Relaxed structures from a DFT study of O on N's site next to interstitial F in GaN (P63mc)

They can include metastable forms, forms that only their symmetry keeps from distorting, and reference structures, such as a clean host or a free molecule. Many lattices were held, and may come from another functional. Learned potentials proposed many of the starting structures, and made any amorphous part.

A supercell with the defect (1 F, 78 Ga, 77 N and 1 O atoms), relaxed in r2SCAN:
157
Lattice="11.1438 -2.7574 5.1846 -1.592 -8.2721 10.3692 6.3679 -5.5148 -10.3692" pbc="T T T"
N 7.957 -6.436 -8.42
Ga 6.352 -7.361 -7.81
N 6.337 -7.379 -5.869
N 9.569 -7.364 -5.855
N 12.738 -7.343 -5.803
N 4.778 -4.6 -5.828
Ga 7.946 -6.485 -5.284
Ga 6.359 -9.206 -5.191
Ga 9.547 -9.185 -5.17
Ga 4.773 -6.441 -5.194
Ga 11.139 -6.428 -5.178
N 7.908 -6.512 -3.367
N 6.358 -9.207 -3.237
N 9.549 -9.184 -3.222
N 12.734 -9.192 -3.229
N 15.91 -9.187 -3.244
N 4.766 -6.436 -3.239
N 11.149 -6.437 -3.238
N 3.198 -3.681 -3.229
N 6.386 -3.687 -3.227
Ga 8.022 -4.633 -2.939
Ga 4.77 -10.119 -2.599
Ga 7.963 -10.108 -2.594
Ga 11.139 -10.104 -2.591
Ga 14.324 -10.109 -2.596
Ga 6.356 -7.362 -2.623
Ga 12.731 -7.351 -2.598
Ga 15.918 -7.352 -2.601
Ga 9.532 -7.325 -2.574
Ga 4.785 -4.606 -2.59
F 9.251 -5.341 -1.685
N 6.389 -7.319 -0.66
N 6.365 -12.865 -0.637
N 4.781 -10.102 -0.645
N 7.957 -10.116 -0.64
N 11.159 -10.131 -0.64
N 14.326 -10.117 -0.642
N 9.562 -7.428 -0.589
N 12.743 -7.356 -0.64
N 3.193 -7.35 -0.64
N 4.767 -4.592 -0.636
N 11.214 -4.565 -0.585
N 3.187 -1.841 -0.633
O 7.829 -4.521 -0.197
Ga 11.156 -11.961 -0.004
Ga 14.329 -11.955 -0.004
Ga 4.777 -11.942 -0.001
Ga 7.955 -11.948 -0.004
Ga 3.187 -9.189 -0.001
Ga 6.373 -9.176 -0.018
Ga 9.567 -9.235 0.017
Ga 12.738 -9.193 -0.002
Ga 7.985 -6.463 0.037
Ga 4.782 -6.43 0.005
Ga 11.15 -6.437 0.002
Ga 14.331 -6.434 0
Ga 3.164 -3.682 0
Ga 9.587 -3.684 0.042
Ga 1.592 -0.916 -0.004
Ga 6.244 -3.607 0.107
N 9.551 -14.7 1.943
N 11.152 -11.952 1.946
N 14.326 -11.952 1.95
N 7.959 -11.943 1.949
N 6.362 -9.179 1.935
N 3.172 -3.683 1.949
N 4.775 -11.943 1.951
N 3.182 -9.191 1.952
N 9.564 -9.203 1.964
N 12.736 -9.195 1.952
N 1.592 -6.435 1.956
N 4.775 -6.43 1.957
N 7.965 -6.444 1.98
N 11.152 -6.434 1.96
N 6.317 -3.65 2.033
N 9.562 -3.678 1.985
Ga 6.366 -12.866 2.575
Ga 9.558 -12.865 2.572
Ga 12.737 -12.87 2.594
Ga 4.777 -10.103 2.583
Ga 7.957 -10.092 2.567
Ga 11.149 -10.118 2.599
Ga 14.325 -10.113 2.59
Ga 3.181 -7.355 2.595
Ga 6.365 -7.35 2.601
Ga 9.564 -7.36 2.599
Ga 12.742 -7.358 2.589
Ga 1.583 -4.597 2.595
Ga 4.746 -4.6 2.63
Ga 7.943 -4.588 2.576
Ga 11.16 -4.598 2.603
Ga 3.189 -1.843 2.572
Ga 6.358 -1.814 2.628
N 6.373 -12.872 4.533
N 9.571 -12.872 4.515
N 12.741 -12.866 4.546
N 4.787 -10.106 4.54
N 7.963 -10.074 4.506
N 3.185 -7.352 4.549
N 9.554 -7.351 4.548
N 12.733 -7.36 4.541
N 1.592 -4.592 4.546
N 7.954 -4.592 4.539
N 14.328 -15.618 4.553
N 1.616 -10.109 4.554
N 11.149 -10.115 4.551
N 6.364 -7.347 4.55
N 4.765 -4.599 4.572
N 11.147 -4.597 4.554
Ga 7.994 -11.914 5.089
Ga 12.737 -14.7 5.196
Ga 11.147 -11.954 5.194
Ga 4.77 -11.943 5.151
Ga 3.198 -9.188 5.19
Ga 6.375 -9.183 5.181
Ga 9.558 -9.187 5.182
Ga 12.739 -9.195 5.188
Ga 1.593 -6.428 5.186
Ga 4.774 -6.435 5.197
Ga 7.961 -6.428 5.179
Ga 11.145 -6.44 5.18
Ga 6.365 -3.675 5.188
Ga 9.546 -3.677 5.175
N 8.003 -11.868 7.005
N 12.738 -14.702 7.146
N 11.141 -11.953 7.145
N 3.199 -9.199 7.144
N 6.365 -9.184 7.134
N 9.558 -9.183 7.135
N 1.596 -6.435 7.139
N 4.776 -6.433 7.146
N 7.959 -6.432 7.134
N 11.142 -6.441 7.128
Ga 9.522 -12.865 7.798
Ga 12.731 -12.865 7.785
Ga 1.606 -10.115 7.784
Ga 4.79 -10.115 7.784
Ga 7.961 -10.099 7.75
Ga 11.142 -10.117 7.776
Ga 3.188 -7.353 7.777
Ga 9.55 -7.351 7.771
Ga 0.004 -7.349 7.78
Ga 6.369 -7.349 7.777
N 4.771 -10.107 9.736
N 7.946 -10.149 9.714
N 11.152 -10.104 9.733
N 6.375 -7.371 9.729
N 9.543 -7.371 9.726
N 3.183 -7.348 9.729
Ga 11.185 -11.935 10.397
Ga 3.178 -9.177 10.367
Ga 6.373 -9.204 10.376
Ga 9.546 -9.209 10.364
N 11.165 -11.945 12.347
N 6.367 -9.198 12.327
N 9.548 -9.201 12.318
Ga 7.959 -10.111 12.975
